Relaxed structures from a DFT study of CCCC(CF2)O adsorbed on Al-terminated θ-CuAl2(001)

They can include metastable forms and reference structures, such as a clean host or a free molecule. Learned potentials proposed many of the starting structures, and made any amorphous part.

A slab (Al64C5Cu24F2O), relaxed in rev-vdW-DF2 with the first 48 atoms held:
96
Lattice="12.0884 0 0 0 12.0884 0 0 0 22.5" pbc="T T F"
Al 3.979 0.957 6
Al 10.023 0.957 6
Al 0.957 2.065 6
Al 7.001 2.065 6
Al 5.088 3.979 6
Al 11.132 3.979 6
Al 2.065 5.088 6
Al 8.11 5.088 6
Al 3.979 7.001 6
Al 10.023 7.001 6
Al 0.957 8.11 6
Al 7.001 8.11 6
Al 5.088 10.023 6
Al 11.132 10.023 6
Al 2.065 11.132 6
Al 8.11 11.132 6
Cu 0 0 7.218
Cu 6.044 0 7.218
Cu 3.022 3.022 7.218
Cu 9.066 3.022 7.218
Cu 0 6.044 7.218
Cu 6.044 6.044 7.218
Cu 3.022 9.066 7.218
Cu 9.066 9.066 7.218
Al 2.065 0.957 8.435
Al 8.11 0.957 8.435
Al 5.088 2.065 8.435
Al 11.132 2.065 8.435
Al 0.957 3.979 8.435
Al 7.001 3.979 8.435
Al 3.979 5.088 8.435
Al 10.023 5.088 8.435
Al 2.065 7.001 8.435
Al 8.11 7.001 8.435
Al 5.088 8.11 8.435
Al 11.132 8.11 8.435
Al 0.957 10.023 8.435
Al 7.001 10.023 8.435
Al 3.979 11.132 8.435
Al 10.023 11.132 8.435
Cu 0 0 9.653
Cu 6.044 0 9.653
Cu 3.022 3.022 9.653
Cu 9.066 3.022 9.653
Cu 0 6.044 9.653
Cu 6.044 6.044 9.653
Cu 3.022 9.066 9.653
Cu 9.066 9.066 9.653
Al 8.192 5.148 10.681
Al 3.931 0.924 10.751
Al 0.911 2.095 10.782
Al 2.052 5.071 10.803
Al 3.967 6.979 10.781
Al 10.068 7.01 10.802
Al 6.998 8.143 10.832
Al 5.094 10.037 10.838
Al 11.137 10.001 10.818
Al 2.037 11.116 10.84
Al 8.113 11.146 10.788
Al 10.004 0.958 10.879
Al 6.984 2.085 10.887
Al 5.066 3.994 10.859
Al 11.1 3.991 10.878
Al 0.958 8.074 10.891
Cu 9.072 2.992 12.062
Cu 3 3.056 12.113
Cu 6.044 6.116 12.091
Cu 9.062 9.027 12.119
Cu 12.041 12.081 12.148
Cu 6.027 0.058 12.161
Cu 0.016 5.996 12.215
Cu 3.011 9.005 12.17
Al 7.124 4.147 12.958
Al 8.309 6.818 13.012
Al 2.002 0.999 13.128
Al 4.905 1.967 13.137
Al 0.825 3.806 13.075
Al 2.407 6.641 13.085
Al 5.194 8.235 13.092
Al 0.874 9.948 13.112
Al 3.863 11.191 13.087
Al 9.883 11.156 13.06
Al 11.116 8.076 13.169
Al 7.057 10.101 13.175
Al 8.035 0.932 13.375
Al 11.046 1.923 13.395
Al 4.376 4.761 13.501
Al 10.096 4.831 13.495
C 5.717 3.443 14.408
C 6.827 2.967 14.908
C 7.983 2.265 14.991
O 10.317 1.875 15.071
C 9.284 2.67 15.32
C 9.661 4.092 15.52
F 8.629 4.847 16.05
F 10.748 4.263 16.347

A slab (Al64C5Cu24F2O), relaxed in rev-vdW-DF2 with the first 48 atoms held:
96
Lattice="12.0884 0 0 0 12.0884 0 0 0 22.5" pbc="T T F"
Al 3.979 0.957 6
Al 10.023 0.957 6
Al 0.957 2.065 6
Al 7.001 2.065 6
Al 5.088 3.979 6
Al 11.132 3.979 6
Al 2.065 5.088 6
Al 8.11 5.088 6
Al 3.979 7.001 6
Al 10.023 7.001 6
Al 0.957 8.11 6
Al 7.001 8.11 6
Al 5.088 10.023 6
Al 11.132 10.023 6
Al 2.065 11.132 6
Al 8.11 11.132 6
Cu 0 0 7.218
Cu 6.044 0 7.218
Cu 3.022 3.022 7.218
Cu 9.066 3.022 7.218
Cu 0 6.044 7.218
Cu 6.044 6.044 7.218
Cu 3.022 9.066 7.218
Cu 9.066 9.066 7.218
Al 2.065 0.957 8.435
Al 8.11 0.957 8.435
Al 5.088 2.065 8.435
Al 11.132 2.065 8.435
Al 0.957 3.979 8.435
Al 7.001 3.979 8.435
Al 3.979 5.088 8.435
Al 10.023 5.088 8.435
Al 2.065 7.001 8.435
Al 8.11 7.001 8.435
Al 5.088 8.11 8.435
Al 11.132 8.11 8.435
Al 0.957 10.023 8.435
Al 7.001 10.023 8.435
Al 3.979 11.132 8.435
Al 10.023 11.132 8.435
Cu 0 0 9.653
Cu 6.044 0 9.653
Cu 3.022 3.022 9.653
Cu 9.066 3.022 9.653
Cu 0 6.044 9.653
Cu 6.044 6.044 9.653
Cu 3.022 9.066 9.653
Cu 9.066 9.066 9.653
Al 3.969 0.984 10.796
Al 10.003 0.99 10.843
Al 6.992 2.043 10.83
Al 5.118 3.972 10.803
Al 2.098 5.127 10.756
Al 8.137 5.088 10.777
Al 10.054 6.955 10.784
Al 3.986 7.058 10.806
Al 0.945 8.121 10.779
Al 5.072 10.026 10.844
Al 11.13 10.009 10.831
Al 8.119 11.115 10.793
Al 2.045 11.172 10.836
Al 1.026 2.098 10.92
Al 11.153 3.93 10.853
Al 6.999 8.131 10.867
Cu 12.06 0.107 12.046
Cu 9.013 3.037 12.088
Cu 3.068 3.149 12.135
Cu 0.03 5.968 12.117
Cu 6.149 6.103 12.138
Cu 9.087 8.947 12.132
Cu 5.977 12.042 12.103
Cu 2.982 9.191 12.153
Al 4.043 5.382 13.031
Al 7.984 0.716 13.128
Al 6.905 3.938 13.096
Al 8.456 6.662 13.071
Al 11.223 8.058 13.081
Al 5.105 8.21 13.134
Al 3.779 11.357 13.069
Al 5.092 2.03 13.185
Al 1.964 7.265 13.21
Al 7.021 9.989 13.156
Al 9.93 10.885 13.306
Al 1.567 4.613 13.412
Al 10.342 4.765 13.424
Al 0.926 10.044 13.365
Al 2.305 1.356 13.637
Al 10.136 1.907 13.853
C 11.749 11.472 13.945
C 11.702 0.763 14.203
C 0.628 1.698 14.651
O 10.939 3.352 14.758
C 0.175 2.953 15.006
C 1.075 4.078 15.323
F 2.177 3.655 16.048
F 0.444 5.063 16.063

A slab (Al64C5Cu24F2O), relaxed in rev-vdW-DF2 with the first 48 atoms held:
96
Lattice="12.0884 0 0 0 12.0884 0 0 0 22.5" pbc="T T F"
Al 3.979 0.957 6
Al 10.023 0.957 6
Al 0.957 2.065 6
Al 7.001 2.065 6
Al 5.088 3.979 6
Al 11.132 3.979 6
Al 2.065 5.088 6
Al 8.11 5.088 6
Al 3.979 7.001 6
Al 10.023 7.001 6
Al 0.957 8.11 6
Al 7.001 8.11 6
Al 5.088 10.023 6
Al 11.132 10.023 6
Al 2.065 11.132 6
Al 8.11 11.132 6
Cu 0 0 7.218
Cu 6.044 0 7.218
Cu 3.022 3.022 7.218
Cu 9.066 3.022 7.218
Cu 0 6.044 7.218
Cu 6.044 6.044 7.218
Cu 3.022 9.066 7.218
Cu 9.066 9.066 7.218
Al 2.065 0.957 8.435
Al 8.11 0.957 8.435
Al 5.088 2.065 8.435
Al 11.132 2.065 8.435
Al 0.957 3.979 8.435
Al 7.001 3.979 8.435
Al 3.979 5.088 8.435
Al 10.023 5.088 8.435
Al 2.065 7.001 8.435
Al 8.11 7.001 8.435
Al 5.088 8.11 8.435
Al 11.132 8.11 8.435
Al 0.957 10.023 8.435
Al 7.001 10.023 8.435
Al 3.979 11.132 8.435
Al 10.023 11.132 8.435
Cu 0 0 9.653
Cu 6.044 0 9.653
Cu 3.022 3.022 9.653
Cu 9.066 3.022 9.653
Cu 0 6.044 9.653
Cu 6.044 6.044 9.653
Cu 3.022 9.066 9.653
Cu 9.066 9.066 9.653
Al 3.98 0.932 10.802
Al 0.919 2.065 10.804
Al 7.023 2.053 10.811
Al 5.1 3.966 10.808
Al 8.106 5.095 10.785
Al 3.965 6.972 10.806
Al 9.991 6.974 10.756
Al 0.927 8.106 10.796
Al 5.118 10.002 10.774
Al 11.138 10.041 10.767
Al 2.084 11.147 10.795
Al 10.026 0.97 10.937
Al 11.091 3.96 10.851
Al 2.049 5.075 10.866
Al 7.048 8.125 10.934
Al 8.158 11.163 10.885
Cu 9.14 9.078 12.033
Cu 0.01 0.001 12.133
Cu 2.963 3.026 12.13
Cu 12.06 5.977 12.142
Cu 2.991 9.041 12.073
Cu 6.095 0.017 12.158
Cu 9.042 3.024 12.193
Cu 6.081 6.133 12.184
Al 2.186 0.848 13.075
Al 4.994 2.139 13.096
Al 0.709 3.727 13.077
Al 6.924 4.076 13.106
Al 3.964 5.119 13.119
Al 9.768 5.342 13.067
Al 2.085 6.942 13.1
Al 11.178 8.043 13.068
Al 5.032 8.196 13.064
Al 1.043 9.977 13.111
Al 6.948 10.031 13.181
Al 4.05 11.028 13.165
Al 10.561 10.66 13.406
Al 7.556 1.485 13.5
Al 10.965 1.872 13.487
Al 7.995 7.344 13.556
C 7.893 8.979 14.747
O 10.332 1.185 15.031
C 9.404 11.092 14.963
C 8.485 10.063 15.061
C 9.325 0.354 15.274
C 8.03 1.049 15.497
F 7.074 0.243 16.081
F 8.138 2.182 16.273

A slab (Al64C5Cu24F2O), relaxed in rev-vdW-DF2 with the first 48 atoms held:
96
Lattice="12.0884 0 0 0 12.0884 0 0 0 22.5" pbc="T T F"
Al 3.979 0.957 6
Al 10.023 0.957 6
Al 0.957 2.065 6
Al 7.001 2.065 6
Al 5.088 3.979 6
Al 11.132 3.979 6
Al 2.065 5.088 6
Al 8.11 5.088 6
Al 3.979 7.001 6
Al 10.023 7.001 6
Al 0.957 8.11 6
Al 7.001 8.11 6
Al 5.088 10.023 6
Al 11.132 10.023 6
Al 2.065 11.132 6
Al 8.11 11.132 6
Cu 0 0 7.218
Cu 6.044 0 7.218
Cu 3.022 3.022 7.218
Cu 9.066 3.022 7.218
Cu 0 6.044 7.218
Cu 6.044 6.044 7.218
Cu 3.022 9.066 7.218
Cu 9.066 9.066 7.218
Al 2.065 0.957 8.435
Al 8.11 0.957 8.435
Al 5.088 2.065 8.435
Al 11.132 2.065 8.435
Al 0.957 3.979 8.435
Al 7.001 3.979 8.435
Al 3.979 5.088 8.435
Al 10.023 5.088 8.435
Al 2.065 7.001 8.435
Al 8.11 7.001 8.435
Al 5.088 8.11 8.435
Al 11.132 8.11 8.435
Al 0.957 10.023 8.435
Al 7.001 10.023 8.435
Al 3.979 11.132 8.435
Al 10.023 11.132 8.435
Cu 0 0 9.653
Cu 6.044 0 9.653
Cu 3.022 3.022 9.653
Cu 9.066 3.022 9.653
Cu 0 6.044 9.653
Cu 6.044 6.044 9.653
Cu 3.022 9.066 9.653
Cu 9.066 9.066 9.653
Al 3.955 0.927 10.785
Al 9.992 0.962 10.823
Al 0.963 2.091 10.795
Al 7.009 2.07 10.803
Al 5.094 3.969 10.784
Al 11.154 3.989 10.83
Al 8.121 5.112 10.789
Al 7.016 8.05 10.826
Al 0.997 8.124 10.842
Al 5.143 9.98 10.778
Al 11.133 10.007 10.77
Al 2.029 11.134 10.834
Al 2.124 5.059 10.867
Al 3.969 7.004 10.916
Al 10.033 6.996 10.855
Al 8.121 11.102 10.887
Cu 0.12 6.064 12.038
Cu 12.016 0.095 12.078
Cu 3.078 2.998 12.127
Cu 9.117 3.057 12.126
Cu 5.972 6.009 12.15
Cu 3.114 9.153 12.076
Cu 6.088 11.998 12.127
Cu 9.086 9.018 12.187
Al 8.143 0.97 13.137
Al 5.253 1.974 13.053
Al 11.233 2.195 13.073
Al 7.13 3.994 13.146
Al 8.082 6.903 13.127
Al 6.769 9.715 13.076
Al 0.576 10.203 13.141
Al 9.941 11.177 13.134
Al 3.921 11.258 13.086
Al 1.996 0.968 13.173
Al 9.985 5.064 13.314
Al 4.492 4.5 13.448
Al 10.969 7.937 13.438
Al 1.175 3.776 13.476
Al 4.859 7.9 13.506
Al 1.688 7.992 13.522
C 11.582 6.05 14
C 0.797 5.573 14.295
C 1.89 6.45 14.64
O 4.107 7.22 15.004
C 3.181 6.24 15.07
C 3.789 4.915 15.351
F 2.824 3.975 15.734
F 4.734 4.932 16.349

A slab (Al64C5Cu24F2O), relaxed in rev-vdW-DF2 with the first 48 atoms held:
96
Lattice="12.0884 0 0 0 12.0884 0 0 0 22.5" pbc="T T F"
Al 3.979 0.957 6
Al 10.023 0.957 6
Al 0.957 2.065 6
Al 7.001 2.065 6
Al 5.088 3.979 6
Al 11.132 3.979 6
Al 2.065 5.088 6
Al 8.11 5.088 6
Al 3.979 7.001 6
Al 10.023 7.001 6
Al 0.957 8.11 6
Al 7.001 8.11 6
Al 5.088 10.023 6
Al 11.132 10.023 6
Al 2.065 11.132 6
Al 8.11 11.132 6
Cu 0 0 7.218
Cu 6.044 0 7.218
Cu 3.022 3.022 7.218
Cu 9.066 3.022 7.218
Cu 0 6.044 7.218
Cu 6.044 6.044 7.218
Cu 3.022 9.066 7.218
Cu 9.066 9.066 7.218
Al 2.065 0.957 8.435
Al 8.11 0.957 8.435
Al 5.088 2.065 8.435
Al 11.132 2.065 8.435
Al 0.957 3.979 8.435
Al 7.001 3.979 8.435
Al 3.979 5.088 8.435
Al 10.023 5.088 8.435
Al 2.065 7.001 8.435
Al 8.11 7.001 8.435
Al 5.088 8.11 8.435
Al 11.132 8.11 8.435
Al 0.957 10.023 8.435
Al 7.001 10.023 8.435
Al 3.979 11.132 8.435
Al 10.023 11.132 8.435
Cu 0 0 9.653
Cu 6.044 0 9.653
Cu 3.022 3.022 9.653
Cu 9.066 3.022 9.653
Cu 0 6.044 9.653
Cu 6.044 6.044 9.653
Cu 3.022 9.066 9.653
Cu 9.066 9.066 9.653
Al 3.955 0.955 10.783
Al 6.982 2.064 10.802
Al 11.175 3.934 10.774
Al 5.086 3.958 10.818
Al 2.081 5.065 10.826
Al 8.148 5.109 10.829
Al 3.983 6.981 10.823
Al 10.043 7.012 10.796
Al 0.93 8.124 10.829
Al 7.014 8.135 10.831
Al 5.097 10.021 10.841
Al 8.118 11.15 10.796
Al 2.07 11.169 10.755
Al 10.018 0.953 10.899
Al 0.957 2.017 10.89
Al 11.118 10.036 10.926
Cu 9.043 3.027 12.119
Cu 0.051 6.025 12.092
Cu 6.074 6.048 12.137
Cu 3.065 9.058 12.116
Cu 5.97 12.077 12.111
Cu 12.047 12.084 12.089
Cu 2.977 2.954 12.172
Cu 9.119 9.081 12.171
Al 1.022 9.983 13.038
Al 3.753 11.327 13.036
Al 8.032 0.931 13.084
Al 5.063 2.053 13.127
Al 0.862 3.893 13.067
Al 6.92 3.908 13.074
Al 10.106 5.025 13.131
Al 3.99 5.059 13.126
Al 2.162 6.928 13.081
Al 8.213 6.918 13.083
Al 5.216 8.201 13.09
Al 7.056 10.086 13.165
Al 10.998 2.115 13.328
Al 10.993 7.807 13.277
Al 9.892 11.189 13.347
Al 1.767 1.015 13.521
C 12.055 8.952 14.481
O 10.9 1.547 15.049
C 11.677 10.08 14.968
C 11.082 11.29 15.042
C 11.599 0.46 15.339
C 0.966 0.719 15.535
F 1.621 11.729 16.104
F 1.218 1.81 16.338
